Relaxed structures: I41/a SrMoO4(001) on Fd-3m Ca2Ta2O7(100)

2 cells of SrMoO4(001) on 1 of Ca2Ta2O7(100), with [1-10] along [011]; the film is strained by −3.4% and −3.4% in the plane and +3.3% along its normal. The learned potential PET-MAD placed the film on the substrate, for up to three pairs of terminations. DFT then relaxed up to 6 Å on each side of the interface, with the rest of the substrate held and the rest of the film rigid, and the same atoms of each slab alone.

The interface (14 Ca, 14 Mo, 105 O, 14 Sr and 14 Ta atoms), relaxed in r2SCAN+rVV10:
161
Lattice="7.3624 0 0 0 7.3624 0 0 0 56" pbc="T T F"
O 6.198 1.762 7.222
Ca 4.042 1.666 8.543
Ta 7.317 1.799 8.634
O 0.443 3.461 9.107
O 1.456 0.627 9.168
O 6.111 5.891 9.721
O 3.702 3.273 9.775
O 5.98 1.492 9.893
O 3.764 0.005 10.265
Ca 5.628 3.789 10.808
Ta 5.646 7.126 10.907
Ta 1.981 0.118 10.996
Ca 1.924 3.752 10.962
O 0.133 7.338 11.643
O 2.256 1.55 12.122
O 2.337 5.907 12.051
O 0.037 3.694 12.248
O 5.15 1.343 12.347
O 5.164 5.869 12.294
O 3.668 3.697 12.864
Ca 7.352 1.842 13.506
Ta 3.79 1.857 13.506
Ta 3.693 5.524 13.558
Ca 7.355 5.497 13.558
O 3.681 0 14.237
O 0 0 14.832
O 2.261 2.261 14.832
O 5.101 2.261 14.832
O 2.261 5.101 14.832
O 5.101 5.101 14.832
O 0 3.681 15.427
Ca 1.841 0 16.134
Ca 5.522 0 16.134
Ta 1.841 3.681 16.134
Ta 5.522 3.681 16.134
O 3.681 3.681 16.84
O 3.681 0 17.435
O 1.42 2.261 17.435
O 5.943 2.261 17.435
O 1.42 5.101 17.435
O 5.943 5.101 17.435
O 0 0 18.03
Ta 0 1.841 18.737
Ca 3.681 1.841 18.737
Ta 0 5.522 18.737
Ca 3.681 5.522 18.737
O 0 3.681 19.443
O 1.42 1.42 20.038
O 5.943 1.42 20.038
O 3.681 3.681 20.038
O 1.42 5.943 20.038
O 5.943 5.943 20.038
O 3.681 0 20.633
Ta 1.839 7.32 21.33
Ta 5.521 7.326 21.339
Ca 1.853 3.735 21.356
Ca 5.522 3.743 21.354
O 7.359 7.361 21.998
O 2.137 1.501 22.648
O 2.237 5.931 22.581
O 7.358 3.789 22.665
O 5.139 5.946 22.675
O 5.238 1.407 22.753
O 3.765 3.635 23.045
Ca 0.008 1.809 23.696
Ta 3.648 1.771 23.773
Ta 3.693 5.424 23.968
Ca 0.159 5.703 23.963
O 3.609 7.315 24.464
O 0.544 0.247 25.031
O 2.07 4.771 24.969
O 3.494 2.376 25.497
O 4.578 4.868 25.501
Ca 2.045 0.518 26.566
Ta 2.912 4.155 26.616
O 1.79 2.906 27.387
O 2.564 5.722 27.517
O 4.368 3.712 28.124
O 0.573 0.383 28.434
O 3.705 0.891 28.401
O 7.084 4.977 28.461
Mo 3.988 2.376 29.288
Sr 0.345 2.697 29.315
Sr 4.075 6.034 29.421
Mo 0.311 6.301 29.43
O 5.44 2.165 30.248
O 2.64 2.88 30.307
O 1.752 5.823 30.372
O 6.28 6.641 30.477
O 3.614 0.333 31.401
O 0.799 1.113 31.421
O 7.258 3.985 31.491
O 4.453 4.709 31.493
Mo 2.204 0.706 32.409
Sr 5.88 0.746 32.438
Sr 2.177 4.381 32.435
Mo 5.872 4.401 32.5
O 2.596 2.116 33.405
O 1.817 6.662 33.41
O 5.517 2.985 33.495
O 6.248 5.836 33.462
O 4.392 0.283 34.499
O 0.006 1.149 34.495
O 0.711 3.964 34.499
O 3.687 4.83 34.495
Mo 0.354 2.556 35.506
Sr 4.035 2.555 35.509
Sr 0.353 6.237 35.509
Mo 4.035 6.237 35.506
O 1.76 2.2 36.515
O 6.309 2.906 36.517
O 5.442 5.881 36.515
O 2.628 6.587 36.517
O 7.283 0.359 37.572
O 4.47 1.068 37.572
O 3.602 4.041 37.572
O 0.789 4.749 37.572
Sr 2.196 0.716 38.58
Mo 5.877 0.714 38.582
Mo 2.196 4.395 38.582
Sr 5.877 4.397 38.58
O 6.232 2.123 39.588
O 1.848 2.989 39.596
O 2.551 5.805 39.588
O 5.53 6.671 39.596
O 0.711 0.283 40.643
O 3.687 1.149 40.638
O 4.392 3.964 40.643
O 0.006 4.83 40.638
Mo 4.035 2.556 41.649
Mo 0.354 6.237 41.649
Sr 0.353 2.555 41.652
Sr 4.035 6.237 41.652
O 5.442 2.2 42.658
O 2.628 2.906 42.66
O 1.76 5.881 42.658
O 6.309 6.587 42.66
O 3.603 0.339 43.734
O 0.785 1.087 43.733
O 7.284 4.02 43.734
O 4.467 4.768 43.733
Mo 2.195 0.716 44.732
Sr 5.875 0.717 44.729
Sr 2.193 4.398 44.729
Mo 5.876 4.397 44.732
O 2.56 2.139 45.716
O 5.518 2.976 45.723
O 6.241 5.82 45.716
O 1.836 6.657 45.723
O 4.387 0.342 46.8
O 0.008 1.091 46.794
O 0.706 4.023 46.8
O 3.689 4.772 46.794
Mo 0.35 2.557 47.752
Sr 4.029 2.557 47.772
Sr 0.348 6.238 47.772
Mo 4.031 6.238 47.752
O 1.752 2.257 48.758
O 6.305 2.855 48.753
O 5.434 5.939 48.758
O 2.624 6.536 48.753

The strained slab of I41/a SrMoO4(001) alone (14 Mo, 56 O and 14 Sr atoms), relaxed in r2SCAN+rVV10:
84
Lattice="7.3624 0 0 0 7.3624 0 0 0 33.6" pbc="T T F"
O 0.65 0.255 6.643
O 3.75 1.145 6.644
O 4.331 3.938 6.644
O 0.07 4.824 6.645
Sr 0.365 2.54 7.614
Sr 4.046 6.223 7.614
Mo 4.044 2.541 7.659
Mo 0.363 6.221 7.659
O 5.52 2.199 8.605
O 2.571 2.88 8.612
O 1.839 5.881 8.606
O 6.253 6.561 8.611
O 3.631 0.348 9.656
O 0.78 1.051 9.657
O 7.312 4.029 9.656
O 4.462 4.732 9.656
Mo 2.206 0.702 10.647
Mo 5.888 4.383 10.647
Sr 5.887 0.703 10.659
Sr 2.205 4.384 10.659
O 2.575 2.11 11.649
O 6.256 5.791 11.648
O 5.525 2.977 11.653
O 1.844 6.658 11.653
O 4.403 0.27 12.72
O 0.017 1.135 12.716
O 0.722 3.951 12.72
O 3.698 4.817 12.716
Mo 0.365 2.543 13.727
Sr 4.046 2.542 13.729
Sr 0.365 6.224 13.729
Mo 4.046 6.224 13.727
O 1.772 2.187 14.736
O 6.32 2.893 14.738
O 5.453 5.868 14.736
O 2.639 6.574 14.738
O 7.294 0.346 15.793
O 4.481 1.055 15.793
O 3.613 4.028 15.793
O 0.8 4.736 15.793
Sr 2.207 0.703 16.8
Mo 5.888 0.701 16.803
Mo 2.207 4.382 16.803
Sr 5.888 4.384 16.8
O 6.243 2.11 17.809
O 1.86 2.976 17.816
O 2.562 5.792 17.809
O 5.541 6.658 17.816
O 0.722 0.27 18.863
O 3.698 1.135 18.859
O 4.403 3.951 18.863
O 0.017 4.817 18.859
Sr 0.365 2.542 19.873
Mo 4.046 2.543 19.87
Mo 0.365 6.224 19.87
Sr 4.046 6.224 19.873
O 5.453 2.187 20.879
O 2.639 2.893 20.881
O 1.772 5.868 20.879
O 6.32 6.574 20.881
O 3.614 0.326 21.954
O 0.797 1.074 21.954
O 7.295 4.007 21.954
O 4.478 4.755 21.954
Sr 5.886 0.704 22.95
Sr 2.204 4.385 22.95
Mo 2.206 0.703 22.952
Mo 5.887 4.384 22.952
O 2.571 2.126 23.936
O 5.529 2.963 23.943
O 6.252 5.807 23.936
O 1.848 6.644 23.943
O 4.398 0.329 25.021
O 0.019 1.078 25.015
O 0.717 4.01 25.021
O 3.7 4.759 25.015
Mo 0.361 2.544 25.972
Sr 4.04 2.543 25.992
Sr 0.359 6.225 25.992
Mo 4.042 6.225 25.972
O 1.764 2.244 26.979
O 6.317 2.842 26.974
O 5.445 5.926 26.979
O 2.635 6.523 26.974
